Relaxed point defects in ZrHf4C5 (I4/m)

Each is one defect in a periodic cell, named by the atoms that it adds and removes. Nearby atoms may have rearranged, and its site needn't be the most stable one. Unless it was free, the lattice is the bulk crystal's, which may come from another functional.

Cu in place of one Hf atom (C40CuHf31Zr8, net moment 0.9 μB), relaxed in r2SCAN:
80
Lattice="-7.3598 7.3598 0 7.3598 0 9.3088 14.7196 14.7196 18.6175" pbc="T T T"
C -1.444 4.418 2.319
Hf -5.154 8.119 2.31
Hf 1.473 2.944 4.658
C 0.746 5.144 4.661
C -2.218 6.62 4.656
Hf -2.938 8.834 4.659
C 4.419 1.457 6.981
Zr 3.686 3.682 6.98
Hf 0.74 5.157 6.982
C 2.945 5.899 6.982
C 0.008 7.376 6.993
Hf 2.206 8.119 7.001
Hf -0.718 9.577 6.999
C -1.444 11.778 6.992
C 6.577 2.214 9.31
C 3.676 3.688 9.31
Hf 5.922 4.403 9.31
Hf 2.953 5.887 9.31
C 5.143 6.619 9.31
Zr 0.02 7.4 9.31
Zr 7.356 7.362 9.31
C 2.236 8.07 9.31
Hf 4.394 8.846 9.31
Cu 1.473 10.305 9.31
C 0.738 12.528 9.31
Hf 8.107 5.131 11.621
Hf 5.154 6.623 11.635
C 7.359 7.365 11.638
C 4.412 8.825 11.627
Hf 6.621 9.57 11.639
Zr 3.661 11.034 11.617
C 5.908 11.787 11.638
C 2.938 13.249 11.627
Hf 2.212 15.455 11.639
C 8.82 2.94 11.683
Hf 10.303 5.893 13.968
Zr 7.364 7.36 13.961
C 9.582 8.099 13.96
C 6.617 9.584 13.959
Hf 8.833 10.303 13.961
C 3.687 11.04 13.967
Hf 5.889 11.778 13.959
C 8.106 12.504 13.959
C 5.142 13.98 13.964
Zr 7.364 14.719 13.968
Hf 4.422 16.193 13.961
C 8.82 10.3 16.246
Hf 12.514 6.623 16.294
C 11.771 8.825 16.302
Zr 11.021 11.034 16.312
Hf 8.107 12.491 16.307
C 10.298 13.249 16.302
C 7.359 14.725 16.291
Hf 9.572 15.455 16.289
Hf 6.621 16.93 16.29
C 5.908 19.146 16.29
C 13.99 9.575 18.619
C 11.093 11.054 18.619
Hf 13.259 11.789 18.619
Hf 10.295 13.219 18.619
C 12.503 13.982 18.619
C 9.59 15.466 18.619
Hf 11.775 16.183 18.619
Hf 8.833 17.663 18.619
C 8.1 19.857 18.619
C 16.181 10.3 20.948
Hf 15.46 12.517 20.947
Hf 12.514 13.983 20.943
C 14.727 14.736 20.936
C 11.779 16.176 20.948
Hf 14.002 16.937 20.929
Zr 11.046 18.402 20.948
C 10.305 20.619 20.947
Hf 17.663 13.252 23.27
C 16.942 15.458 23.278
C 13.977 16.944 23.278
C 11.047 18.4 23.27
Hf 13.249 19.138 23.279
Hf 19.873 13.983 25.603
C 16.181 17.66 25.598

Cu in place of one Zr atom (C40CuHf32Zr7, net moment 0.8 μB), relaxed in r2SCAN:
80
Lattice="-7.3598 7.3598 0 7.3598 0 9.3088 14.7196 14.7196 18.6175" pbc="T T T"
C -1.459 4.426 2.329
Hf -5.167 8.094 2.305
Hf 1.472 2.945 4.658
C 0.742 5.138 4.654
C -2.22 6.622 4.654
Zr 0.003 7.362 4.664
Hf -2.94 8.831 4.653
C 4.437 1.456 6.994
Zr 3.683 3.682 6.986
Hf 0.735 5.171 7.006
C 2.93 5.908 6.994
C 0.003 7.362 6.973
Hf 2.193 8.094 7.006
Hf -0.729 9.552 7.006
C -1.459 11.786 6.982
C 6.615 2.25 9.31
C 3.683 3.682 9.31
Hf 5.883 4.424 9.31
Hf 2.911 5.907 9.31
C 5.148 6.613 9.31
Cu 0.003 7.361 9.31
C 2.252 8.11 9.31
Hf 4.425 8.841 9.31
Hf 1.458 10.27 9.31
C 0.752 12.506 9.31
C 8.817 2.928 11.626
Hf 8.101 5.149 11.64
Hf 5.15 6.624 11.64
C 7.363 7.362 11.644
C 4.428 8.824 11.638
Hf 6.625 9.574 11.64
Zr 3.683 11.042 11.634
C 5.909 11.795 11.626
C 2.938 13.259 11.637
Hf 2.216 15.459 11.64
Hf 10.306 5.892 13.962
C 9.586 8.101 13.962
C 6.624 9.585 13.962
Hf 8.832 10.305 13.962
C 3.683 11.041 13.964
Hf 5.894 11.778 13.967
C 8.102 12.498 13.966
C 5.14 13.982 13.966
Hf 4.42 16.191 13.967
Hf 12.51 6.624 16.288
C 11.787 8.823 16.291
C 8.817 10.288 16.303
Zr 11.043 11.042 16.294
Hf 8.101 12.509 16.288
C 10.298 13.259 16.291
C 7.363 14.721 16.285
Hf 9.576 15.459 16.289
Hf 6.625 16.934 16.289
C 5.909 19.155 16.303
C 13.975 9.577 18.619
C 11.043 11.042 18.619
Hf 13.268 11.813 18.619
Hf 10.301 13.242 18.619
C 12.475 13.974 18.619
Zr 7.363 14.721 18.618
C 9.578 15.47 18.619
Hf 11.814 16.176 18.619
Hf 8.843 17.659 18.619
C 8.111 19.833 18.619
C 16.185 10.297 20.946
Hf 15.455 12.531 20.922
Hf 12.533 13.989 20.922
C 11.796 16.175 20.935
Hf 13.99 16.912 20.922
Zr 11.043 18.401 20.943
C 10.289 20.627 20.935
C 14.723 14.721 20.956
Hf 17.666 13.252 23.276
Zr 14.723 14.721 23.264
C 16.946 15.461 23.275
C 13.983 16.944 23.275
C 11.043 18.401 23.273
Hf 13.254 19.138 23.27
Hf 19.893 13.989 25.624
C 16.185 17.656 25.6

Cu in place of one C atom (C39CuHf32Zr8), relaxed in r2SCAN:
80
Lattice="-7.3598 7.3598 0 7.3598 0 9.3088 14.7196 14.7196 18.6175" pbc="T T T"
C -1.46 4.422 2.33
Hf -5.153 8.097 2.513
C 0.742 5.135 4.643
Hf 1.468 2.965 4.675
C 3.677 3.684 4.663
C -2.218 6.62 4.665
Hf -2.92 8.833 4.674
Hf 2.207 8.097 6.796
C 4.416 1.462 6.979
Zr 3.696 3.658 6.959
Hf 0.741 5.163 6.989
C 2.938 5.906 6.985
C 0.008 7.36 6.982
Hf -0.726 9.566 6.989
C -1.46 11.781 6.979
C 6.615 2.221 9.309
Hf 5.888 4.419 9.309
Hf 2.993 5.713 9.309
C 5.14 6.623 9.309
Cu 2.226 8.1 9.309
Hf 4.593 8.887 9.309
Hf 1.413 10.471 9.309
C 3.677 11.043 9.309
C 0.739 12.506 9.309
C 8.818 2.933 11.634
Hf 5.137 6.625 11.626
C 7.366 7.355 11.638
C 4.415 8.818 11.633
Zr 3.676 11.026 11.627
C 5.901 11.781 11.638
C 2.943 13.266 11.638
Hf 2.209 15.457 11.622
Hf 8.083 5.172 11.659
Hf 6.642 9.585 11.659
Hf 10.304 5.866 13.943
Zr 7.336 7.357 13.942
Hf 8.828 10.324 13.942
Hf 4.439 16.193 13.943
C 9.581 8.101 13.96
C 6.614 9.579 13.953
Hf 5.889 11.778 13.963
C 8.102 12.495 13.974
C 5.142 13.98 13.953
Zr 7.336 14.717 13.984
Hf 12.497 6.625 16.3
C 11.775 8.818 16.294
C 8.818 10.293 16.293
Zr 11.036 11.026 16.3
Hf 8.083 12.531 16.268
C 10.303 13.266 16.288
C 7.366 14.715 16.288
Hf 9.569 15.457 16.304
Hf 6.642 16.945 16.267
C 5.901 19.141 16.288
C 13.986 9.584 18.618
Hf 13.25 11.778 18.618
Hf 10.298 13.262 18.618
C 12.497 13.977 18.618
Zr 7.374 14.724 18.618
Zr 14.556 14.669 18.618
C 9.582 15.461 18.618
Hf 11.765 16.188 18.618
Hf 8.834 17.647 18.618
C 11.042 18.393 18.618
C 8.105 19.853 18.618
C 16.175 10.292 20.948
Hf 15.461 12.523 20.937
C 14.728 14.72 20.944
C 11.776 16.182 20.948
Hf 13.994 16.926 20.937
C 10.298 20.626 20.942
Hf 12.49 13.967 20.968
Zr 11.056 18.378 20.967
Hf 17.663 13.226 23.292
C 16.941 15.461 23.275
C 13.973 16.939 23.282
C 11.037 18.404 23.263
Hf 13.248 19.137 23.272
Hf 19.85 13.967 25.576
C 16.175 17.652 25.596
